Relaxed surfaces of In2Se2S (I41md)

Miller indices refer to the conventional cell with roughly a = 7.5 Å, c = 12.3 Å. A slab's termination, or an adsorbate's site, needn't be the most stable one. Unless it was free, the lattice is the bulk crystal's, which may come from another functional.

A (110) slab (8 In, 4 S and 8 Se atoms), relaxed in r2SCAN+rVV10 with the first 6 atoms held:
20
Lattice="7.9528 0 0 -1.0278 7.8862 0 0 0 24.9525" pbc="T T F"
S 0.648 2.923 11.164
In 4.801 0.944 12.418
Se 5.727 7.123 12.424
In 0.824 0.944 12.535
Se 1.75 7.123 12.529
S 4.624 2.923 13.788
Se 1.182 2.574 7.17
In 1.225 4.996 7.621
S 0.177 6.98 8.411
Se 3.554 5.117 8.981
In 2.415 2.738 9.502
Se 4.59 1.337 9.773
In 2.115 7.033 9.939
In 6.092 7.033 15.014
Se 0.614 1.337 15.179
In 6.391 2.738 15.451
Se -0.422 5.117 15.971
S 4.154 6.98 16.541
In 5.202 4.996 17.332
Se 5.158 2.574 17.782
